Relaxed structures from a DFT study of these cases:
- trimethylgallium adsorbed on amorphous Al2O3 with 7.2 OH per nm²
- the reaction O-H* + GaMe3 → O-GaMe2* + CH4 (GaMe3 = trimethylgallium) on amorphous Al2O3 with 7.2 OH per nm²
- the reaction GaMe3 → GaMe2* + Me* (GaMe3 = trimethylgallium) on amorphous Al2O3 with 7.2 OH per nm²

They can include metastable forms and reference structures, such as a clean host or a free molecule. Learned potentials proposed many of the starting structures, and made any amorphous part.

A slab (Al36C2GaH19O61), relaxed in r2SCAN+rVV10 with the first 52 atoms held:
119
Lattice="10.3634 0 0 -0.0736 10.699 0 0 0 32.5" pbc="T T F"
H 0.559 4.656 6
H 9.607 0.713 6.198
H 5.632 10.403 6.731
O 0.467 5.129 6.828
O 9.748 10.666 6.761
H 9.216 6.821 7.071
O 5.081 10.394 7.52
H 5.85 3.325 7.611
H 1.074 0.032 7.696
O 8.667 6.339 7.703
O 9.895 2.857 7.856
O 7.309 9.059 7.923
O 7.394 1.112 8.008
O 5.21 2.731 8.013
O 2.407 3.369 8.13
Al 9.449 4.684 8.081
Al 1.776 5.05 8.104
O 2.843 6.349 8.106
Al 8.641 10.293 8.097
O 1.708 0.529 8.281
Al 1.059 2.227 8.485
Al 5.694 1.061 8.626
O 7.882 4.029 8.639
O 9.609 8.793 8.656
Al 8.473 2.212 8.85
Al 5.698 9.097 8.78
Al 8.071 7.672 8.858
O 3.776 9.044 9.201
Al 3.864 3.176 9.336
O 0.419 4.942 9.326
O 9.387 0.712 9.424
Al 3.141 7.388 9.432
O 4.031 1.361 9.509
O 6.329 7.542 9.528
Al 2.936 10.63 9.5
O 5.972 10.427 9.972
Al 6.879 4.149 10.114
O 0.801 2.328 10.245
O 5.134 4.168 10.174
Al 10.305 8.272 10.16
O 1.593 7.613 10.329
O 9.011 7.104 10.36
O 7.605 2.534 10.503
O 2.728 4.054 10.619
Al 0.226 0.58 10.739
O 4.096 6.629 10.674
Al 0.954 4.024 10.782
O 1.936 10.629 10.955
O 7.274 5.504 11.122
Al 5.875 6.843 11.183
O 9.971 9.604 11.252
Al 4.009 4.947 11.604
Al 8.886 5.928 11.693
Al 5.933 10.138 11.666
O 10.066 4.554 11.964
Al 8.066 1.792 12.064
Al 1.978 7.27 12.08
O 9.814 1.372 12.211
O 6.337 8.414 12.178
O 7.178 0.378 12.463
O 2.474 5.655 12.578
O 5.229 5.951 12.613
O 4.426 10.54 12.571
O 0.267 7.453 12.689
Al 2.547 10.391 12.691
O 4.508 3.55 12.785
Al 10.056 9.154 12.897
O 2.736 8.53 13.054
O 7.593 3.046 13.186
O 2.306 1.418 13.34
O 8.623 5.94 13.5
O 0.869 10.219 13.544
Al 0.408 1.212 13.726
Al 3.477 2.588 13.841
Al 5.996 3.273 13.807
Al 9.71 4.379 13.82
Al 7.032 8.514 13.834
O 8.786 8.643 13.972
Al 5.101 0.114 14.247
Al 2.274 5.36 14.318
Al 5.132 6.122 14.31
O 0.314 2.921 14.379
O 5.014 1.859 14.533
Al 9.952 7.06 14.45
O 0.558 5.534 14.552
H 1.249 3.255 14.699
O 2.635 3.751 14.821
O 6.483 7.141 14.788
O 6.523 9.977 14.756
O 9.383 0.934 14.919
O 6.043 4.697 14.911
O 3.503 6.579 14.89
Al 2.821 8.326 14.909
Al 7.637 5.632 15.066
O 3.719 9.924 15.062
O 0.987 8.055 15.212
O 8.648 4.151 15.304
Al 7.981 10.663 15.566
Al 9.085 2.516 15.851
O 8.848 6.752 15.931
O 7.506 1.57 16.25
H 0.889 8.118 16.17
H 8.543 7.6 16.314
H 1.143 0.177 16.469
H 2.135 1.619 16.688
O 8.397 9.449 16.745
O 2.906 8.361 16.832
H 6.909 1.735 16.98
Ga 3.466 10.23 17.002
C 1.935 0.618 17.081
H 3.456 7.69 17.242
O 9.852 2.546 17.385
H 8.895 9.726 17.516
H 0.079 3.26 17.619
H 5.96 9.813 17.556
C 5.119 10.313 18.037
H 1.534 0.754 18.086
H 5.465 0.647 18.265
H 4.948 9.824 19

A slab (Al36C3GaH23O61), relaxed in r2SCAN+rVV10 with the first 52 atoms held:
124
Lattice="10.3634 0 0 -0.0736 10.699 0 0 0 32.5" pbc="T T F"
H 0.559 4.656 6
H 9.607 0.713 6.198
H 5.632 10.403 6.731
O 0.467 5.129 6.828
O 9.748 10.666 6.761
H 9.216 6.821 7.071
O 5.081 10.394 7.52
H 5.85 3.325 7.611
H 1.074 0.032 7.696
O 8.667 6.339 7.703
O 9.895 2.857 7.856
O 7.309 9.059 7.923
O 7.394 1.112 8.008
O 5.21 2.731 8.013
O 2.407 3.369 8.13
Al 9.449 4.684 8.081
Al 1.776 5.05 8.104
O 2.843 6.349 8.106
Al 8.641 10.293 8.097
O 1.708 0.529 8.281
Al 1.059 2.227 8.485
Al 5.694 1.061 8.626
O 7.882 4.029 8.639
O 9.609 8.793 8.656
Al 8.473 2.212 8.85
Al 5.698 9.097 8.78
Al 8.071 7.672 8.858
O 3.776 9.044 9.201
Al 3.864 3.176 9.336
O 0.419 4.942 9.326
O 9.387 0.712 9.424
Al 3.141 7.388 9.432
O 4.031 1.361 9.509
O 6.329 7.542 9.528
Al 2.936 10.63 9.5
O 5.972 10.427 9.972
Al 6.879 4.149 10.114
O 0.801 2.328 10.245
O 5.134 4.168 10.174
Al 10.305 8.272 10.16
O 1.593 7.613 10.329
O 9.011 7.104 10.36
O 7.605 2.534 10.503
O 2.728 4.054 10.619
Al 0.226 0.58 10.739
O 4.096 6.629 10.674
Al 0.954 4.024 10.782
O 1.936 10.629 10.955
O 7.274 5.504 11.122
Al 5.875 6.843 11.183
O 9.971 9.604 11.252
Al 4.009 4.947 11.604
Al 5.864 10.115 11.64
Al 8.896 5.936 11.699
O 10.051 4.539 11.932
Al 7.983 1.821 12.09
Al 1.992 7.272 12.073
O 9.693 1.294 12.233
O 6.367 8.448 12.188
O 4.37 10.524 12.51
O 6.835 0.58 12.569
O 2.486 5.65 12.555
O 5.232 5.97 12.624
O 0.273 7.392 12.627
Al 2.529 10.404 12.705
O 4.501 3.585 12.793
Al 10.107 9.095 12.892
O 2.692 8.547 13.083
O 7.626 3.153 13.157
O 2.306 1.405 13.334
O 8.612 5.898 13.499
O 0.812 10.248 13.591
Al 0.262 1.2 13.78
Al 3.527 2.518 13.785
Al 6.023 3.347 13.786
Al 9.655 4.318 13.77
Al 7.091 8.497 13.866
O 8.834 8.541 13.92
Al 5.393 0.212 14.039
O 0.273 2.9 14.305
Al 2.262 5.382 14.28
Al 5.148 6.153 14.33
Al 9.95 7.005 14.442
O 5.093 1.904 14.489
O 0.558 5.489 14.507
H 1.566 3.313 14.629
O 6.686 9.981 14.75
O 2.568 3.691 14.76
O 6.507 7.141 14.807
O 6.049 4.715 14.928
O 3.489 6.55 14.878
O 3.936 9.958 14.918
Al 2.828 8.342 14.964
Al 7.666 5.612 15.108
O 9.269 1.04 15.185
O 0.961 8.026 15.17
O 8.7 4.14 15.343
Al 9.564 2.703 15.939
O 8.877 6.703 15.933
H 0.639 8.564 15.909
H 3.951 10.049 15.887
Al 7.964 10.617 15.905
H 8.657 7.59 16.308
H 1.596 3.129 16.651
O 3.024 8.636 16.701
O 8.82 9.247 16.651
O 0.758 2.745 16.916
H 6.264 1.581 17.051
C 6.765 0.631 17.266
H 2.717 7.998 17.343
H 5.894 10.576 17.287
O 8.851 2.59 17.624
H 8.865 9.318 17.608
H 8.065 2.063 17.791
H 0.376 10.677 18.218
H 7.113 0.665 18.307
Ga 0.087 2.432 18.738
C 0.323 0.536 19.148
H 0.018 4.919 19.192
H 9.812 0.145 19.676
H 1.195 0.349 19.776
C 0.324 4.055 19.785
H 1.365 4.188 20.083
H 10.085 4.033 20.695

A slab (Al36C3GaH23O61), relaxed in r2SCAN+rVV10 with the first 52 atoms held:
124
Lattice="10.3634 0 0 -0.0736 10.699 0 0 0 32.5" pbc="T T F"
H 0.559 4.656 6
H 9.607 0.713 6.198
H 5.632 10.403 6.731
O 0.467 5.129 6.828
O 9.748 10.666 6.761
H 9.216 6.821 7.071
O 5.081 10.394 7.52
H 5.85 3.325 7.611
H 1.074 0.032 7.696
O 8.667 6.339 7.703
O 9.895 2.857 7.856
O 7.309 9.059 7.923
O 7.394 1.112 8.008
O 5.21 2.731 8.013
O 2.407 3.369 8.13
Al 9.449 4.684 8.081
Al 1.776 5.05 8.104
O 2.843 6.349 8.106
Al 8.641 10.293 8.097
O 1.708 0.529 8.281
Al 1.059 2.227 8.485
Al 5.694 1.061 8.626
O 7.882 4.029 8.639
O 9.609 8.793 8.656
Al 8.473 2.212 8.85
Al 5.698 9.097 8.78
Al 8.071 7.672 8.858
O 3.776 9.044 9.201
Al 3.864 3.176 9.336
O 0.419 4.942 9.326
O 9.387 0.712 9.424
Al 3.141 7.388 9.432
O 4.031 1.361 9.509
O 6.329 7.542 9.528
Al 2.936 10.63 9.5
O 5.972 10.427 9.972
Al 6.879 4.149 10.114
O 0.801 2.328 10.245
O 5.134 4.168 10.174
Al 10.305 8.272 10.16
O 1.593 7.613 10.329
O 9.011 7.104 10.36
O 7.605 2.534 10.503
O 2.728 4.054 10.619
Al 0.226 0.58 10.739
O 4.096 6.629 10.674
Al 0.954 4.024 10.782
O 1.936 10.629 10.955
O 7.274 5.504 11.122
Al 5.875 6.843 11.183
O 9.971 9.604 11.252
Al 4.009 4.947 11.604
Al 5.887 10.119 11.637
Al 8.893 5.931 11.704
O 10.067 4.556 11.959
Al 8.006 1.815 12.089
Al 1.99 7.28 12.078
O 9.726 1.31 12.21
O 6.367 8.448 12.189
O 4.387 10.549 12.478
O 6.882 0.548 12.579
O 2.468 5.651 12.56
O 5.236 5.969 12.617
O 0.281 7.438 12.678
Al 2.556 10.4 12.701
O 4.479 3.604 12.815
Al 10.1 9.142 12.902
O 2.754 8.525 13.064
O 7.603 3.109 13.187
O 2.284 1.46 13.284
O 8.624 5.935 13.513
O 0.891 10.24 13.529
Al 0.38 1.224 13.719
Al 3.496 2.548 13.808
Al 6.004 3.347 13.803
Al 9.699 4.36 13.83
Al 7.064 8.516 13.866
Al 5.338 0.235 14.029
O 8.814 8.628 13.957
Al 2.252 5.406 14.29
Al 5.136 6.152 14.32
O 0.181 2.884 14.369
O 5.059 1.915 14.493
Al 9.953 7.059 14.468
O 0.554 5.527 14.562
O 2.577 3.728 14.806
O 6.492 7.153 14.794
O 6.591 9.987 14.781
O 3.789 10.063 14.847
H 1.637 3.349 14.883
O 6.032 4.727 14.93
O 3.494 6.551 14.872
Al 2.858 8.355 14.94
O 9.441 0.821 14.988
Al 7.643 5.648 15.098
O 0.992 8.06 15.185
O 8.631 4.169 15.358
Al 9.193 2.508 15.721
Al 8.017 10.627 15.684
H 3.654 10.353 15.767
O 8.85 6.767 15.943
H 0.844 8.368 16.088
H 1.994 0.834 16.154
O 7.618 1.583 16.299
H 8.554 7.617 16.344
O 3.085 8.58 16.678
H 3.128 2.048 16.81
O 8.364 9.357 16.807
H 6.944 1.869 16.917
C 2.482 1.205 17.063
O 10.098 2.693 17.241
H 3.05 7.83 17.27
H 3.09 0.388 17.466
H 10.153 3.614 17.514
H 8.843 9.562 17.617
Ga 1.087 1.67 18.406
H 0.195 9.919 18.437
H 9.312 0.322 18.948
C 0.02 0.112 19.021
H 1.881 4.014 19.16
C 1.486 3.132 19.672
H 0.151 10.572 20.067
H 0.601 3.437 20.238
H 2.24 2.823 20.4
